Relaxed structures from a DFT study of the reaction N-H* + N-AlCl2* → (N)2AlCl* + HCl (later ligand exchange; following N-H* + AlCl3 → N-AlCl2* + HCl; the grafted Al is bonded to one N and two NH2 of the surface) on AlN(10-10), with one NH2 on each top Al and one H on each top N

They can include metastable forms and reference structures, such as a clean host or a free molecule. Learned potentials proposed many of the starting structures, and made any amorphous part.

A slab (Al49ClH34N60), relaxed in r2SCAN+rVV10 with the first 72 atoms held:
144
Lattice="10.556 0 0 -4.6852 8.7729 0 0 0 27.5" pbc="T T F"
H 1.182 0.505 6
H 3.919 1.971 6
H 6.657 3.428 6
H -1.161 4.895 6
H 1.577 6.352 6
H 4.315 7.818 6
H 2.739 0.37 6.476
H 5.476 1.83 6.475
H 8.215 3.294 6.476
H 0.396 4.754 6.476
H 3.135 6.218 6.476
H 5.872 7.679 6.476
N 1.778 0.233 6.77
N 4.515 1.695 6.77
N 7.253 3.156 6.77
N -0.566 4.62 6.77
N 2.173 6.081 6.771
N 4.91 7.544 6.77
H 8.093 1.277 7.665
H 0.274 2.738 7.665
H 3.012 4.201 7.665
H 5.75 5.662 7.665
H -2.068 7.125 7.665
H 0.67 8.586 7.665
Al 1.391 0.721 8.49
Al 4.128 2.183 8.49
Al 6.866 3.645 8.49
Al -0.952 5.107 8.49
Al 1.786 6.569 8.49
Al 4.524 8.031 8.49
N 8.298 0.921 8.607
N 0.48 2.384 8.607
N 3.218 3.846 8.607
N 5.956 5.308 8.607
N -1.863 6.77 8.607
N 0.875 8.232 8.607
N 3.023 0.95 9.423
N 5.761 2.412 9.423
N -2.057 3.875 9.423
N 0.681 5.337 9.423
N 3.418 6.799 9.423
N -4.4 8.261 9.423
Al 6.633 0.752 9.457
Al 9.371 2.214 9.457
Al 1.553 3.676 9.457
Al 4.29 5.138 9.457
Al 7.028 6.6 9.457
Al -0.79 8.062 9.457
Al 0.003 0.001 11.213
N 6.924 0.212 11.232
Al 2.741 1.463 11.213
N -0.894 1.674 11.232
Al 5.479 2.925 11.213
N 1.843 3.136 11.232
Al -2.339 4.387 11.213
N 4.581 4.598 11.232
Al 0.398 5.849 11.213
N -3.237 6.06 11.232
Al 3.136 7.311 11.213
N -0.499 7.522 11.232
Al 5.278 0.001 12.131
N 1.648 0.213 12.116
Al 8.016 1.463 12.131
N 4.386 1.676 12.116
Al 0.198 2.925 12.131
N 7.124 3.138 12.116
Al 2.936 4.387 12.131
N -0.694 4.6 12.116
Al 5.673 5.849 12.131
N 2.043 6.062 12.116
Al -2.145 7.311 12.131
N 4.781 7.524 12.116
Al 1.383 0.73 13.929
N 8.295 0.939 13.918
Al 4.1 2.193 13.903
N 0.475 2.396 13.915
Al 6.851 3.652 13.897
N 3.201 3.865 13.909
Al -0.969 5.127 13.898
N 5.953 5.326 13.916
Al 1.764 6.584 13.905
N -1.871 6.801 13.933
Al 4.511 8.045 13.908
N 0.863 8.251 13.92
Al 6.648 0.719 14.819
Al 9.39 2.181 14.819
N 5.754 2.389 14.769
Al 1.557 3.645 14.811
N -2.05 3.866 14.776
Al 4.296 5.122 14.789
N 0.673 5.335 14.804
Al 7.034 6.571 14.837
N 3.414 6.801 14.803
Al -0.779 8.061 14.838
N -4.4 8.248 14.825
N 3.026 0.965 14.858
Al 5.475 2.925 16.527
Al -2.339 4.411 16.542
N 4.533 4.569 16.549
N 6.918 0.21 16.613
N 9.678 1.636 16.608
N 1.821 3.119 16.602
Al 0.368 5.91 16.57
N 7.289 6.044 16.638
Al 3.138 7.339 16.587
N -0.512 7.575 16.638
Al 5.877 8.757 16.614
Al 2.806 1.513 16.679
N 7.177 3.089 17.307
Al 2.879 4.406 17.43
N -0.676 4.586 17.401
N 2.039 6.064 17.399
N 1.68 0.203 17.47
Al 8.032 1.438 17.52
Al 0.18 2.901 17.52
N 4.815 7.442 17.489
Al 5.287 0.052 17.604
N 4.45 1.803 17.645
Al 5.645 5.7 17.59
Al -2.141 7.269 17.552
H 6.947 3.496 18.232
H -0.931 4.972 18.325
H 1.781 6.407 18.337
H 4.563 7.837 18.407
H 1.54 0.438 18.453
N 5.635 4.612 19.079
Al 4.637 3.022 19.227
N 2.957 3.857 19.242
N -1.877 6.673 19.248
N 0.955 8.069 19.242
N 8.282 0.932 19.262
N 0.403 2.592 19.321
H 2.08 3.336 19.448
H 1.921 8.159 19.541
H 9.066 1.398 19.701
H 0.531 1.7 19.778
H -1.057 6.944 19.773
H 7.503 1.033 19.903
H 3.026 4.632 19.895
H 6.113 4.829 19.947
H -2.613 6.414 19.888
H -0.101 3.184 19.97
H 0.419 8.427 20.025
Cl 5.094 2.033 21.075

A slab (Al49ClH34N60), relaxed in r2SCAN+rVV10 with the first 72 atoms held:
144
Lattice="10.556 0 0 -4.6852 8.7729 0 0 0 27.5" pbc="T T F"
H 1.182 0.505 6
H 3.92 1.971 6
H 6.657 3.428 6
H -1.161 4.895 6
H 1.577 6.352 6
H 4.315 7.818 6
H 2.739 0.37 6.476
H 5.476 1.83 6.475
H 8.215 3.294 6.476
H 0.396 4.754 6.476
H 3.135 6.218 6.476
H 5.872 7.679 6.476
N 1.778 0.233 6.77
N 4.515 1.695 6.77
N 7.253 3.156 6.77
N -0.566 4.62 6.77
N 2.173 6.081 6.771
N 4.91 7.544 6.77
H 8.093 1.277 7.665
H 0.274 2.738 7.665
H 3.012 4.201 7.665
H 5.75 5.662 7.665
H -2.068 7.125 7.665
H 0.67 8.586 7.665
Al 1.391 0.721 8.49
Al 4.128 2.183 8.49
Al 6.866 3.645 8.49
Al -0.952 5.107 8.49
Al 1.786 6.569 8.49
Al 4.524 8.031 8.49
N 8.298 0.921 8.608
N 0.48 2.384 8.607
N 3.218 3.846 8.607
N 5.956 5.308 8.607
N -1.863 6.77 8.607
N 0.875 8.232 8.607
N 3.023 0.95 9.423
N 5.761 2.412 9.423
N -2.057 3.875 9.423
N 0.681 5.337 9.423
N 3.418 6.799 9.423
N -4.4 8.261 9.423
Al 6.633 0.752 9.457
Al 9.371 2.214 9.457
Al 1.553 3.676 9.457
Al 4.29 5.138 9.457
Al 7.028 6.6 9.457
Al -0.79 8.062 9.457
Al 0.003 0.001 11.213
N 6.924 0.212 11.232
Al 2.741 1.463 11.213
N -0.894 1.674 11.232
Al 5.479 2.925 11.213
N 1.844 3.136 11.232
Al -2.339 4.387 11.213
N 4.581 4.598 11.232
Al 0.398 5.849 11.213
N -3.237 6.06 11.232
Al 3.136 7.311 11.213
N -0.499 7.522 11.232
Al 5.278 0.001 12.131
N 1.648 0.214 12.116
Al 8.016 1.463 12.131
N 4.386 1.676 12.116
Al 0.198 2.925 12.131
N 7.124 3.138 12.116
Al 2.936 4.387 12.131
N -0.694 4.6 12.116
Al 5.673 5.849 12.131
N 2.043 6.062 12.116
Al -2.145 7.311 12.131
N 4.781 7.524 12.116
Al 1.384 0.731 13.929
N 8.292 0.937 13.917
Al 4.102 2.193 13.905
N 0.475 2.396 13.914
Al 6.851 3.653 13.897
N 3.202 3.865 13.909
Al -0.968 5.128 13.899
N 5.952 5.326 13.916
Al 1.764 6.585 13.905
N -1.872 6.801 13.934
Al 4.511 8.045 13.908
N 0.861 8.25 13.922
Al 6.647 0.717 14.822
Al 9.388 2.18 14.815
N 5.758 2.391 14.772
Al 1.557 3.646 14.81
N -2.05 3.866 14.778
Al 4.295 5.121 14.792
N 0.674 5.337 14.807
Al 7.033 6.57 14.837
N 3.414 6.801 14.803
Al -0.782 8.059 14.843
N -4.399 8.248 14.823
N 3.027 0.966 14.859
Al 5.483 2.928 16.529
Al -2.341 4.411 16.541
N 6.906 0.205 16.618
N 9.667 1.638 16.599
N 1.814 3.123 16.598
N 4.532 4.566 16.551
Al 0.372 5.916 16.572
N 7.284 6.037 16.636
Al 3.135 7.338 16.586
N -0.525 7.569 16.645
Al -4.677 8.763 16.61
Al 2.804 1.517 16.679
N 7.185 3.093 17.33
Al 2.875 4.397 17.44
N -0.678 4.599 17.4
N 2.043 6.061 17.413
N 1.68 0.212 17.473
Al 8.027 1.427 17.525
Al 0.168 2.901 17.51
N 4.813 7.445 17.48
Al 5.266 0.051 17.614
N 4.457 1.809 17.641
Al 5.637 5.707 17.592
Al -2.169 7.277 17.562
H 6.949 3.495 18.254
H -0.891 4.948 18.344
H 1.857 6.465 18.345
H 1.501 0.511 18.437
H 4.605 7.848 18.405
N 5.601 4.618 19.086
N 8.212 0.838 19.244
Al 4.633 3.007 19.225
N 2.911 3.771 19.239
N 0.812 8.021 19.248
N 0.332 2.439 19.282
N -2.049 6.65 19.277
H 2.115 3.138 19.423
H 0.134 7.298 19.468
H 7.542 0.141 19.553
H -0.155 1.594 19.563
H -2.704 5.938 19.58
H 2.901 4.507 19.939
H 8.32 1.491 20.008
H 0.115 3.129 19.993
H 5.927 4.905 20.004
H -1.875 7.255 20.068
H 0.874 8.609 20.071
Cl 5.108 2.046 21.081

A slab (Al49ClH34N60), relaxed in r2SCAN+rVV10 with the first 72 atoms held:
144
Lattice="10.556 0 0 -4.6852 8.7729 0 0 0 27.5" pbc="T T F"
H 1.182 0.505 6
H 3.919 1.971 6
H 6.657 3.428 6
H -1.161 4.895 6
H 1.577 6.352 6
H 4.315 7.818 6
H 2.739 0.37 6.476
H 5.476 1.83 6.475
H 8.215 3.294 6.476
H 0.396 4.754 6.476
H 3.135 6.218 6.476
H 5.872 7.679 6.476
N 1.778 0.233 6.77
N 4.515 1.695 6.77
N 7.253 3.156 6.77
N -0.566 4.62 6.77
N 2.173 6.081 6.771
N 4.91 7.544 6.77
H 8.093 1.277 7.665
H 0.274 2.738 7.665
H 3.012 4.201 7.665
H 5.75 5.662 7.665
H -2.068 7.125 7.665
H 0.67 8.586 7.665
Al 1.391 0.721 8.49
Al 4.128 2.183 8.49
Al 6.866 3.645 8.49
Al -0.952 5.107 8.49
Al 1.786 6.569 8.49
Al 4.524 8.031 8.49
N 8.298 0.921 8.607
N 0.48 2.384 8.607
N 3.218 3.846 8.607
N 5.956 5.308 8.607
N -1.863 6.77 8.607
N 0.875 8.232 8.607
N 3.023 0.95 9.423
N 5.761 2.412 9.423
N -2.057 3.875 9.423
N 0.681 5.337 9.423
N 3.418 6.799 9.423
N -4.4 8.261 9.423
Al 6.633 0.752 9.457
Al 9.371 2.214 9.457
Al 1.553 3.676 9.457
Al 4.29 5.138 9.457
Al 7.028 6.6 9.457
Al -0.79 8.062 9.457
Al 0.003 0.001 11.213
N 6.924 0.212 11.232
Al 2.741 1.463 11.213
N -0.894 1.674 11.232
Al 5.479 2.925 11.213
N 1.843 3.136 11.232
Al -2.339 4.387 11.213
N 4.581 4.598 11.232
Al 0.398 5.849 11.213
N -3.237 6.06 11.232
Al 3.136 7.311 11.213
N -0.499 7.522 11.232
Al 5.278 0.001 12.131
N 1.648 0.213 12.116
Al 8.016 1.463 12.131
N 4.386 1.676 12.116
Al 0.198 2.925 12.131
N 7.124 3.138 12.116
Al 2.936 4.387 12.131
N -0.694 4.6 12.116
Al 5.673 5.849 12.131
N 2.043 6.062 12.116
Al -2.145 7.311 12.131
N 4.781 7.524 12.116
Al 1.382 0.73 13.929
N 8.295 0.939 13.919
Al 4.1 2.193 13.903
N 0.475 2.396 13.915
Al 6.851 3.653 13.898
N 3.201 3.865 13.909
Al -0.969 5.128 13.898
N 5.953 5.326 13.916
Al 1.764 6.584 13.905
N -1.872 6.801 13.933
Al 4.511 8.046 13.908
N 0.863 8.251 13.921
Al 6.648 0.719 14.819
Al 9.39 2.181 14.82
N 5.754 2.39 14.769
Al 1.557 3.645 14.811
N -2.05 3.866 14.776
Al 4.295 5.122 14.79
N 0.673 5.335 14.804
Al 7.034 6.571 14.838
N 3.414 6.801 14.804
Al -0.78 8.061 14.838
N -4.401 8.248 14.826
N 3.025 0.966 14.858
Al 5.475 2.926 16.527
Al -2.34 4.412 16.542
N 4.532 4.569 16.549
N 6.918 0.21 16.614
N 9.677 1.636 16.609
N 1.819 3.118 16.6
Al 0.368 5.911 16.57
N 7.287 6.045 16.638
Al 3.138 7.34 16.588
N -0.512 7.576 16.637
Al 5.878 8.757 16.616
Al 2.806 1.513 16.679
N 7.176 3.091 17.306
Al 2.878 4.405 17.43
N -0.676 4.587 17.4
N 2.038 6.064 17.399
N 1.68 0.203 17.472
Al 8.03 1.44 17.521
Al 0.178 2.902 17.519
N 4.814 7.442 17.49
Al 5.286 0.052 17.604
N 4.45 1.803 17.645
Al 5.644 5.7 17.591
Al -2.141 7.269 17.553
H 6.948 3.495 18.231
H -0.933 4.974 18.323
H 1.78 6.404 18.337
H 4.563 7.838 18.409
H 1.544 0.445 18.454
N 5.632 4.611 19.081
Al 4.635 3.022 19.227
N 2.952 3.851 19.24
N -1.874 6.664 19.245
N 0.948 8.068 19.244
N 8.271 0.939 19.266
N 0.403 2.581 19.319
H 2.082 3.318 19.444
H 1.915 8.142 19.544
H 9.029 1.43 19.722
H 0.474 1.677 19.763
H -1.054 6.941 19.769
H 7.475 1.018 19.89
H 3.014 4.622 19.898
H -2.61 6.41 19.887
H -0.076 3.19 19.972
H 6.104 4.832 19.952
H 0.417 8.434 20.026
Cl 5.092 2.033 21.075
